Relaxed point defects in Nb6C5 (C2/m)

Each is one defect in a periodic cell, named by the atoms that it adds and removes. Nearby atoms may have rearranged, and its site needn't be the most stable one. Unless it was free, the lattice is the bulk crystal's, which may come from another functional.

One interstitial H atom (C5HNb6), relaxed in r2SCAN with the lattice free:
12
Lattice="1.8431 0 -5.1485 -2.7436 -4.7657 0.0075 -2.7436 4.7657 0.0075" pbc="T T T"
Nb 0.098 -1.761 -3.886
Nb 0.098 1.582 -3.886
Nb -2.79 -0.089 -3.826
C -1.778 -1.669 -2.614
C -1.778 1.49 -2.614
C -1.778 4.676 -2.614
Nb -0.766 -0.089 -1.402
Nb -3.654 -1.761 -1.343
Nb -3.654 1.582 -1.343
C -2.699 -3.286 -0.04
H -2.699 -0.089 -0.04
C -2.699 3.107 -0.04
